Relaxed crystal structures

Hf3TiO8 (P-1), relaxed in r2SCAN:
{"group": "P-1", "cell": {"a": 5.044, "b": 5.26, "c": 10.203, "alpha": 90.66, "beta": 90.83, "gamma": 99.17}, "sites": [["Hf", "2i", 0.2154, 0.2859, 0.4804], ["Hf", "2i", 0.2183, 0.2916, 0.9786], ["Hf", "2i", 0.2201, 0.794, 0.7704], ["Ti", "2i", 0.2484, 0.7938, 0.2731], ["O", "2i", 0.0391, 0.0346, 0.6243], ["O", "2i", 0.0505, 0.0217, 0.1219], ["O", "2i", 0.0613, 0.533, 0.6248], ["O", "2i", 0.0633, 0.5293, 0.1342], ["O", "2i", 0.4273, 0.6471, 0.407], ["O", "2i", 0.426, 0.6567, 0.9168], ["O", "2i", 0.4337, 0.137, 0.3383], ["O", "2i", 0.4449, 0.16, 0.8323]]}

Cs3SCl (Pnma), relaxed in r2SCAN:
{"group": "Pnma", "cell": {"a": 8.844, "b": 5.117, "c": 18.891}, "sites": [["Cs", "4c", 0.0086, 0.25, 0.0995], ["Cs", "4c", 0.1402, 0.25, 0.7155], ["Cs", "4c", 0.3639, 0.25, 0.9468], ["S", "4c", 0.2643, 0.25, 0.5508], ["Cl", "4c", 0.1463, 0.25, 0.2955]]}

Cs3SCl (Pnma), relaxed in r2SCAN:
{"group": "Pnma", "cell": {"a": 9.124, "b": 12.23, "c": 8.596}, "sites": [["Cl", "4c", 0.0793, 0.25, 0.966], ["S", "4b", 0, 0, 0.5], ["Cs", "4c", 0.4147, 0.25, 0.1584], ["Cs", "8d", 0.3023, 0.0845, 0.6955]]}

Y2SiSe (I41/amd), relaxed in r2SCAN:
{"group": "I4_1/amd", "origin": 2, "cell": {"a": 5.81, "c": 11.712}, "sites": [["Y", "8e", 0, 0.25, 0.1197], ["Si", "4a", 0, 0.75, 0.125], ["Se", "4b", 0, 0.25, 0.375]]}
